Relaxed structures: Pnma PtGe(001) on P31c Si3N4(10-10)

2 cells of PtGe(001) on 1 of Si3N4(10-10), with [100] along [0001]; the film is strained by +4.3% and −2.5% in the plane and −0.5% along its normal. The learned potential PET-MAD placed the film on the substrate, for up to three pairs of terminations. DFT then relaxed up to 6 Å on each side of the interface, with the rest of the substrate held and the rest of the film rigid, and the same atoms of each slab alone.

The interface (16 Ge, 48 N, 16 Pt and 36 Si atoms), relaxed in r2SCAN+rVV10:
116
Lattice="5.6136 0 0 0 7.7442 0 0 0 46.08" pbc="T T F"
Si 5.57 0.753 7.074
N 1.598 1.053 7.216
N 2.188 3.832 7.351
N 4.275 1.631 7.546
N 0.08 6.882 7.566
Si 2.639 2.337 7.698
N 2.951 6.314 7.923
Si 1.681 7.311 8.177
Si 2.659 4.718 8.666
Si 4.455 6.425 8.685
Si 4.406 1.581 9.364
N 4.346 4.861 9.362
N 2.893 2.305 9.515
N 1.585 7.73 9.846
N 0.167 2.429 9.853
N 4.462 7.704 9.86
N 1.467 4.974 9.98
Si 5.582 4.106 10.291
Si 1.6 1.611 10.377
Si 1.617 6.413 10.93
Si 4.442 7.4 11.532
N 3.018 6.502 11.928
N 5.298 3.872 12.023
N 0.223 6.506 11.951
N 1.53 1.687 12.099
N 4.337 1.158 12.404
Si 5.612 2.301 12.674
Si 5.612 5.221 13.058
Si 2.806 1.349 13.224
Si 2.806 6.173 13.608
N 1.53 5.03 13.878
N 4.337 5.559 14.183
N 2.491 0 14.259
N 3.025 2.628 14.382
N 0.218 2.664 14.36
Si 1.64 3.558 14.795
Si 4.447 2.557 15.373
Si 2.806 0.222 15.945
Si 4.447 5.501 15.916
N 4.337 1.028 16.189
N 1.644 3.872 16.494
N 4.45 3.872 16.494
N 0.218 6.324 16.515
N 3.025 6.324 16.473
N 1.53 1.028 16.799
Si 5.612 0.222 17.044
Si 1.64 5.501 17.073
Si 1.64 2.557 17.616
Si 4.447 3.558 18.194
N 0.218 2.628 18.607
N 3.025 2.664 18.628
N 5.298 0 18.73
N 1.53 5.559 18.805
N 4.337 5.03 19.11
Si 5.612 6.173 19.381
Si 5.612 1.349 19.765
Si 2.806 5.221 19.93
Si 2.806 2.301 20.314
N 1.53 1.158 20.585
N 4.338 1.695 20.882
N 2.501 3.88 20.981
N 0.227 6.521 21.063
N 3.035 6.5 21.084
Si 1.644 7.421 21.498
Si 4.457 6.443 22.076
Si 4.457 1.658 22.612
Si 2.828 4.113 22.671
N 4.355 4.932 22.94
N 4.464 0.025 23.172
N 0.233 2.499 23.188
N 3.033 2.464 23.176
N 1.631 7.732 23.186
N 1.59 4.925 23.588
Si 1.636 1.625 23.728
Si 0.041 4.128 23.774
Si 1.637 6.474 24.407
Si 4.443 7.47 24.871
N 0.154 6.494 25.303
N 1.498 1.587 25.448
N 5.341 3.839 25.465
N 2.926 6.877 25.484
N 4.31 1.178 25.781
Si 0.003 2.237 26.057
Si 2.713 0.726 26.395
Ge 5.283 5.248 26.621
Ge 0.596 2.409 28.294
Pt 2.374 0.744 28.736
Pt 2.241 4.212 28.991
Pt 5.141 4.786 28.97
Pt 5.14 0.463 29.495
Ge 3.338 6.39 29.635
Ge 3.843 2.564 29.659
Ge 1.358 0.351 31.059
Ge 0.96 4.276 31.081
Pt 4.999 6.25 31.629
Pt 5 2.346 31.836
Pt 2.187 2.334 32.356
Pt 2.192 6.113 32.353
Ge 3.906 0.361 32.94
Ge 3.935 4.314 32.924
Ge 0.492 2.299 34.121
Ge 0.492 6.171 34.121
Pt 2.191 0.382 34.762
Pt 2.191 4.255 34.762
Pt 5 0.363 35.351
Pt 5 4.235 35.351
Ge 3.351 2.31 35.977
Ge 3.351 6.182 35.977
Ge 1.059 0.368 37.235
Ge 1.059 4.24 37.235
Pt 5.037 2.302 37.87
Pt 5.037 6.174 37.87
Pt 2.278 2.303 38.211
Pt 2.278 6.175 38.211
Ge 3.86 0.367 38.996
Ge 3.86 4.239 38.996

The strained slab of Pnma PtGe(001) alone (16 Ge and 16 Pt atoms), relaxed in r2SCAN+rVV10:
32
Lattice="5.6136 0 0 0 7.7442 0 0 0 24" pbc="T T F"
Ge 0.658 2.346 6.471
Ge 0.68 6.218 6.466
Pt 2.309 0.429 7.424
Pt 2.309 4.271 7.424
Pt 5.187 0.391 7.734
Pt 5.187 4.296 7.734
Ge 3.562 2.348 8.231
Ge 3.519 6.221 8.245
Ge 1.199 0.421 9.622
Ge 1.199 4.29 9.622
Pt 5.113 2.349 10.188
Pt 5.111 6.221 10.18
Pt 2.299 2.361 10.857
Pt 2.297 6.233 10.854
Ge 4.019 0.415 11.432
Ge 4.019 4.289 11.432
Ge 0.571 2.347 12.6
Ge 0.571 6.219 12.6
Pt 2.269 0.43 13.241
Pt 2.269 4.303 13.241
Pt 5.079 0.411 13.83
Pt 5.079 4.283 13.83
Ge 3.43 2.358 14.455
Ge 3.43 6.23 14.455
Ge 1.138 0.416 15.714
Ge 1.138 4.288 15.714
Pt 5.116 2.35 16.349
Pt 5.116 6.222 16.349
Pt 2.357 2.351 16.69
Pt 2.357 6.223 16.69
Ge 3.939 0.415 17.475
Ge 3.939 4.287 17.475

The interface (16 Ge, 48 N, 16 Pt and 36 Si atoms), relaxed in r2SCAN+rVV10:
116
Lattice="5.6136 0 0 0 7.7442 0 0 0 46.08" pbc="T T F"
N 0.843 6.242 6.943
N 1.518 1.291 7.126
N 2.784 3.973 7.524
Si 0.678 0.008 7.634
Si 1.839 5.329 7.826
Si 1.753 2.566 8.135
Si 4.159 3.574 8.793
N 0.137 2.799 9.03
N 5.445 0 9.176
N 3.015 2.407 9.333
N 1.544 5.553 9.499
N 4.273 5.07 9.698
Si 5.596 6.179 9.953
Si 5.58 1.431 10.221
Si 2.796 5.232 10.616
Si 2.785 2.238 10.983
N 1.443 1.181 11.195
N 4.348 1.651 11.482
N 2.494 3.848 11.586
N 0.181 6.541 11.641
N 2.994 6.516 11.736
Si 1.587 7.454 12.097
Si 4.447 6.429 12.683
Si 4.447 1.629 13.226
Si 2.806 4.094 13.254
N 4.337 4.9 13.499
N 1.644 0 13.804
N 4.45 0 13.804
N 0.218 2.452 13.825
N 3.025 2.452 13.783
N 1.53 4.9 14.109
Si 1.64 1.629 14.382
Si 5.612 4.094 14.353
Si 1.64 6.429 14.925
Si 4.447 7.431 15.504
N 0.218 6.5 15.917
N 3.025 6.536 15.938
N 5.298 3.872 16.04
N 1.53 1.687 16.115
N 4.337 1.158 16.42
Si 5.612 2.301 16.691
Si 5.612 5.221 17.075
Si 2.806 1.349 17.24
Si 2.806 6.173 17.624
N 1.53 5.03 17.895
N 4.337 5.559 18.2
N 2.491 0 18.275
N 3.025 2.628 18.398
N 0.218 2.664 18.377
Si 1.64 3.558 18.811
Si 4.447 2.557 19.389
Si 4.447 5.501 19.933
Si 2.806 0.222 19.961
N 4.337 1.028 20.206
N 1.644 3.872 20.511
N 4.45 3.872 20.511
N 0.218 6.324 20.532
N 3.025 6.324 20.49
N 1.53 1.028 20.816
Si 5.612 0.222 21.06
Si 1.64 5.501 21.089
Si 1.638 2.557 21.646
Si 4.433 3.555 22.212
N 0.205 2.632 22.626
N 5.275 0.008 22.747
N 3.014 2.673 22.684
N 1.53 5.555 22.803
N 4.317 5.026 23.12
Si 5.607 6.163 23.351
Si 5.598 1.361 23.791
Si 2.788 5.226 23.948
Si 2.796 2.333 24.393
N 1.532 1.159 24.558
N 4.369 1.747 24.981
N 2.408 3.909 25.015
N 0.272 6.468 25.014
N 3.063 6.534 25.073
Si 1.648 7.431 25.456
Si 4.501 6.356 26.015
Si 4.301 1.511 26.742
Si 2.81 4.024 26.712
N 4.413 4.77 26.697
N 2.835 2.316 27.059
N 4.723 7.638 27.148
Ge 1.014 7.568 27.753
Ge 5.514 4.289 28.085
Pt 1.929 5.377 28.634
Pt 2.058 1.695 28.995
Pt 4.962 2.191 29.071
Pt 4.636 5.613 29.953
Ge 3.192 7.568 30.04
Ge 3.147 3.659 30.105
Ge 0.896 1.711 31.164
Ge 1.122 5.688 31.166
Pt 4.89 3.595 31.957
Pt 4.885 7.584 31.957
Pt 2.071 3.712 32.495
Pt 2.088 7.588 32.522
Ge 3.772 1.742 33.15
Ge 3.804 5.595 33.15
Ge 0.354 3.701 34.303
Ge 0.354 7.573 34.303
Pt 2.053 1.746 34.944
Pt 2.053 5.618 34.944
Pt 4.862 1.766 35.533
Pt 4.862 5.638 35.533
Ge 3.213 3.691 36.158
Ge 3.213 7.563 36.158
Ge 0.921 1.761 37.417
Ge 0.921 5.633 37.417
Pt 4.899 3.699 38.052
Pt 4.899 7.571 38.052
Pt 2.14 3.697 38.393
Pt 2.14 7.569 38.393
Ge 3.723 1.761 39.178
Ge 3.723 5.633 39.178
